Relaxed structures: P-3m1 CaMg2N2(0001) on Cmcm BaZnOS(110)

4 cells of CaMg2N2(0001) on 1 of BaZnOS(110), with [1-100] along [001]; the film is strained by −0.1% and −4.7% in the plane and +1.9% along its normal. The learned potential PET-MAD placed the film on the substrate, for up to three pairs of terminations. DFT then relaxed up to 6 Å on each side of the interface, with the rest of the substrate held and the rest of the film rigid, and the same atoms of each slab alone.

The interface (10 Ba, 12 Ca, 24 Mg, 24 N, 10 O, 10 S and 10 Zn atoms), relaxed in r2SCAN+rVV10:
100
Lattice="6.0943 0 0 0 6.7132 0 0 0 50.4" pbc="T T F"
S 1.523 3.465 7.162
Ba 4.57 2.953 7.743
Ba 1.523 0.067 8.406
S 4.569 6.024 8.496
Zn 1.523 3.237 9.425
O 3.061 2.078 9.907
O 6.072 2.082 9.908
Zn 4.569 0.824 10.23
S 1.524 5.017 10.981
Ba 4.571 3.988 11.355
Ba 1.522 1.367 12.134
S 4.569 0.287 12.483
Zn 1.524 4.467 13.248
O 0 3.259 13.618
O 3.047 3.259 13.618
Zn 4.571 2.05 13.988
S 1.524 6.209 14.771
Ba 4.571 5.146 15.096
Ba 1.524 2.523 15.899
S 4.571 1.46 16.225
Zn 1.524 5.619 17.008
O 0 4.41 17.378
O 3.047 4.41 17.378
Zn 4.571 3.202 17.748
S 1.524 0.647 18.53
Ba 4.571 6.297 18.856
Ba 1.524 3.675 19.659
S 4.571 2.611 19.985
Zn 1.514 0.064 20.789
O 3.014 5.506 21.113
O 6.069 5.547 21.119
Zn 4.55 4.351 21.558
S 1.548 1.807 22.337
Ba 4.54 0.803 22.528
Ba 1.466 4.761 23.28
S 4.595 3.628 23.865
O 5.981 0.123 24.515
O 2.95 6.37 24.502
Zn 1.592 1.038 24.642
Zn 4.627 5.585 25.044
Mg 5.664 0.88 26.389
Mg 2.846 2.692 26.495
Mg 2.575 5.96 26.452
Mg 5.817 4.017 26.578
N 1.637 1.048 26.848
N 4.692 5.807 27.093
N 1.678 4.265 27.197
N 4.734 2.483 27.338
Ca 3.763 0.854 28.741
Ca 0.7 2.49 28.736
Ca 3.715 4.225 28.749
Ca 0.632 5.849 28.741
N 5.814 0.833 30.362
N 2.759 2.511 30.381
N 5.816 4.214 30.375
N 2.76 5.882 30.37
Mg 4.768 2.526 30.924
Mg 1.717 4.197 30.941
Mg 1.719 0.837 30.952
Mg 4.76 5.879 30.958
Mg 5.824 0.842 32.677
Mg 2.777 2.521 32.677
Mg 5.824 4.199 32.677
Mg 2.777 5.877 32.677
N 1.728 0.842 33.251
N 4.775 2.521 33.251
N 1.728 4.199 33.251
N 4.775 5.877 33.251
Ca 3.775 0.842 34.887
Ca 0.728 2.521 34.887
Ca 3.775 4.199 34.887
Ca 0.728 5.877 34.887
N 5.825 0.842 36.525
N 2.778 2.52 36.525
N 5.825 4.199 36.525
N 2.778 5.877 36.525
Mg 1.729 0.842 37.097
Mg 4.776 2.52 37.097
Mg 1.729 4.198 37.097
Mg 4.776 5.877 37.097
Mg 5.842 0.841 38.826
Mg 2.795 2.52 38.826
Mg 5.842 4.198 38.826
Mg 2.795 5.876 38.826
N 1.745 0.841 39.381
N 4.792 2.519 39.381
N 1.745 4.197 39.381
N 4.792 5.876 39.381
Ca 3.835 0.843 41.034
Ca 0.788 2.521 41.034
Ca 3.835 4.2 41.034
Ca 0.788 5.878 41.034
N 5.9 0.838 42.647
N 2.853 2.516 42.647
N 5.9 4.194 42.647
N 2.853 5.873 42.647
Mg 1.814 0.838 43.265
Mg 4.861 2.517 43.265
Mg 1.814 4.195 43.265
Mg 4.861 5.873 43.265

The strained slab of P-3m1 CaMg2N2(0001) alone (12 Ca, 24 Mg and 24 N atoms), relaxed in r2SCAN+rVV10:
60
Lattice="6.0943 0 0 0 6.7132 0 0 0 30.24" pbc="T T F"
Mg 5.742 0.843 6.746
Mg 2.695 2.521 6.746
Mg 5.742 4.199 6.746
Mg 2.695 5.878 6.746
N 1.66 0.843 7.371
N 4.707 2.521 7.371
N 1.66 4.199 7.371
N 4.707 5.878 7.371
Ca 3.729 0.843 8.974
Ca 0.682 2.521 8.975
Ca 3.729 4.199 8.973
Ca 0.682 5.878 8.974
N 5.814 0.842 10.606
N 2.766 2.521 10.606
N 5.814 4.199 10.606
N 2.767 5.877 10.606
Mg 1.72 0.842 11.179
Mg 4.767 2.521 11.179
Mg 1.72 4.199 11.179
Mg 4.767 5.877 11.179
Mg 5.828 0.842 12.909
Mg 2.781 2.521 12.909
Mg 5.828 4.199 12.909
Mg 2.781 5.877 12.909
N 1.732 0.842 13.483
N 4.779 2.521 13.483
N 1.732 4.199 13.483
N 4.779 5.877 13.483
Ca 3.779 0.842 15.119
Ca 0.732 2.521 15.119
Ca 3.779 4.199 15.119
Ca 0.732 5.877 15.119
N 5.83 0.842 16.757
N 2.783 2.52 16.757
N 5.83 4.199 16.757
N 2.783 5.877 16.757
Mg 1.733 0.842 17.329
Mg 4.78 2.52 17.329
Mg 1.733 4.199 17.329
Mg 4.78 5.877 17.329
Mg 5.846 0.841 19.058
Mg 2.799 2.52 19.058
Mg 5.846 4.198 19.058
Mg 2.799 5.876 19.058
N 1.75 0.841 19.613
N 4.797 2.519 19.613
N 1.75 4.198 19.613
N 4.797 5.876 19.613
Ca 3.84 0.843 21.266
Ca 0.792 2.521 21.266
Ca 3.84 4.2 21.266
Ca 0.792 5.878 21.266
N 5.904 0.838 22.879
N 2.857 2.516 22.879
N 5.904 4.195 22.879
N 2.857 5.873 22.879
Mg 1.818 0.838 23.497
Mg 4.865 2.517 23.497
Mg 1.818 4.195 23.497
Mg 4.865 5.873 23.497

The interface (10 Ba, 12 Ca, 24 Mg, 24 N, 10 O, 10 S and 10 Zn atoms), relaxed in r2SCAN+rVV10:
100
Lattice="6.0943 0 0 0 6.7132 0 0 0 50.4" pbc="T T F"
Zn 1.523 2.069 6.932
O 3.07 1.114 7.294
O 6.076 1.108 7.296
Zn 4.57 0.054 7.532
S 1.522 4.039 8.022
Ba 4.571 2.984 8.449
Ba 1.523 0.135 9.302
S 4.567 5.845 9.621
Zn 1.524 3.32 10.281
O 3.054 2.145 10.718
O 6.088 2.144 10.718
Zn 4.57 0.936 11.079
S 1.524 5.057 11.876
Ba 4.571 3.994 12.201
Ba 1.524 1.372 13.005
S 4.571 0.308 13.33
Zn 1.524 4.467 14.113
O 0 3.259 14.483
O 3.047 3.259 14.483
Zn 4.571 2.05 14.853
S 1.524 6.209 15.635
Ba 4.571 5.146 15.961
Ba 1.524 2.523 16.764
S 4.571 1.46 17.09
Zn 1.524 5.619 17.872
O 0 4.41 18.242
O 3.047 4.41 18.242
Zn 4.571 3.202 18.612
S 1.521 0.672 19.374
Ba 4.568 6.306 19.696
Ba 1.526 3.669 20.517
S 4.576 2.606 20.855
Zn 1.524 0.119 21.621
O 3.042 5.574 21.908
O 6.072 5.595 21.927
Zn 4.555 4.39 22.341
Ba 4.58 0.815 23.44
S 1.544 1.57 23.411
Ba 1.472 4.778 24.089
S 4.543 3.984 24.61
Mg 2.451 0.616 26.661
Mg 5.425 5.528 26.698
Mg 5.556 2.349 26.767
N 1.444 5.528 26.828
Mg 2.671 3.85 26.853
N 4.494 0.598 27.229
N 1.489 2.252 27.491
N 4.562 3.935 27.748
Ca 0.485 0.607 28.98
Ca 3.54 2.227 29.039
Ca 0.487 3.919 29.015
Ca 3.613 5.622 29.069
N 5.637 5.627 30.64
N 2.592 0.569 30.655
N 5.648 2.237 30.658
N 2.584 3.942 30.669
Mg 4.598 0.581 31.246
Mg 1.545 2.254 31.224
Mg 4.594 3.924 31.201
Mg 1.538 5.615 31.227
Mg 2.605 0.576 32.959
Mg 5.652 2.254 32.959
Mg 2.605 3.933 32.959
Mg 5.652 5.611 32.959
N 4.602 0.576 33.532
N 1.555 2.254 33.532
N 4.602 3.932 33.532
N 1.555 5.611 33.532
Ca 0.555 0.576 35.168
Ca 3.602 2.254 35.168
Ca 0.555 3.932 35.168
Ca 3.602 5.611 35.168
N 2.606 0.576 36.806
N 5.653 2.254 36.806
N 2.606 3.932 36.806
N 5.653 5.611 36.806
Mg 4.604 0.576 37.379
Mg 1.557 2.254 37.379
Mg 4.604 3.932 37.379
Mg 1.557 5.61 37.379
Mg 2.622 0.575 39.107
Mg 5.67 2.253 39.107
Mg 2.622 3.932 39.107
Mg 5.67 5.61 39.107
N 4.62 0.575 39.662
N 1.573 2.253 39.662
N 4.62 3.931 39.662
N 1.573 5.609 39.662
Ca 0.616 0.577 41.315
Ca 3.663 2.255 41.315
Ca 0.616 3.933 41.315
Ca 3.663 5.612 41.315
N 2.68 0.572 42.928
N 5.727 2.25 42.928
N 2.68 3.928 42.928
N 5.727 5.606 42.928
Mg 4.688 0.572 43.546
Mg 1.641 2.25 43.546
Mg 4.688 3.928 43.546
Mg 1.641 5.607 43.546

The interface (10 Ba, 12 Ca, 24 Mg, 24 N, 10 O, 10 S and 10 Zn atoms), relaxed in r2SCAN+rVV10:
100
Lattice="6.0943 0 0 0 6.7132 0 0 0 50.4" pbc="T T F"
Ba 1.526 0.262 6.803
S 4.569 5.927 6.821
Zn 1.525 3.242 8.138
O 0.084 2.05 8.216
O 2.96 2.047 8.21
Zn 4.571 0.891 8.329
S 1.524 5.123 9.282
Ba 4.571 4.001 9.411
Ba 1.522 1.305 10.556
S 4.568 0.315 10.696
Zn 1.524 4.447 11.532
O 0 3.259 11.871
O 3.047 3.259 11.871
Zn 4.571 2.05 12.241
S 1.524 6.209 13.023
Ba 4.571 5.146 13.349
Ba 1.524 2.523 14.152
S 4.571 1.46 14.478
Zn 1.524 5.619 15.26
O 0 4.41 15.63
O 3.047 4.41 15.63
Zn 4.571 3.202 16
S 1.524 0.647 16.783
Ba 4.571 6.297 17.109
Ba 1.524 3.675 17.912
S 4.571 2.611 18.238
Zn 1.524 0.057 19.02
O 3.052 5.561 19.375
O 6.093 5.562 19.369
Zn 4.575 4.374 19.717
S 1.531 1.773 20.586
Ba 4.577 0.765 20.726
Ba 1.54 4.806 21.788
S 4.59 3.724 21.95
Zn 1.541 1.144 22.931
O 3.119 6.699 23.02
O 6.051 6.708 23.033
Zn 4.587 5.54 23.231
Ba 4.598 1.844 24.33
S 1.557 2.862 24.469
Mg 2.539 2.064 26.806
Mg 5.864 0.276 26.923
Mg 5.909 3.705 26.855
Mg 2.711 5.344 26.884
N 4.71 1.997 27.108
N 4.761 5.343 27.463
N 1.718 0.324 27.598
N 1.721 3.715 27.74
Ca 3.749 0.343 29.057
Ca 3.771 3.686 29.068
Ca 0.788 2.02 29.188
Ca 0.753 5.361 29.171
N 2.829 2.009 30.743
N 5.876 0.342 30.764
N 5.874 3.688 30.775
N 2.835 5.376 30.754
Mg 1.791 0.331 31.332
Mg 4.82 2.013 31.326
Mg 1.795 3.698 31.323
Mg 4.822 5.373 31.317
Mg 5.89 0.336 33.059
Mg 2.843 2.015 33.059
Mg 5.89 3.693 33.059
Mg 2.843 5.371 33.059
N 1.794 0.336 33.632
N 4.841 2.014 33.632
N 1.794 3.693 33.632
N 4.841 5.371 33.632
Ca 3.841 0.336 35.269
Ca 0.794 2.014 35.269
Ca 3.841 3.693 35.269
Ca 0.794 5.371 35.269
N 5.891 0.336 36.906
N 2.844 2.014 36.906
N 5.891 3.692 36.906
N 2.844 5.371 36.906
Mg 1.795 0.336 37.479
Mg 4.842 2.014 37.479
Mg 1.795 3.692 37.479
Mg 4.842 5.371 37.479
Mg 5.908 0.335 39.208
Mg 2.861 2.013 39.208
Mg 5.908 3.692 39.208
Mg 2.861 5.37 39.208
N 1.811 0.335 39.762
N 4.859 2.013 39.762
N 1.811 3.691 39.762
N 4.859 5.37 39.762
Ca 3.901 0.337 41.415
Ca 0.854 2.015 41.415
Ca 3.901 3.693 41.415
Ca 0.854 5.372 41.415
N 5.966 0.332 43.028
N 2.919 2.01 43.028
N 5.966 3.688 43.028
N 2.919 5.367 43.028
Mg 1.88 0.332 43.646
Mg 4.927 2.01 43.646
Mg 1.88 3.689 43.646
Mg 4.927 5.367 43.646
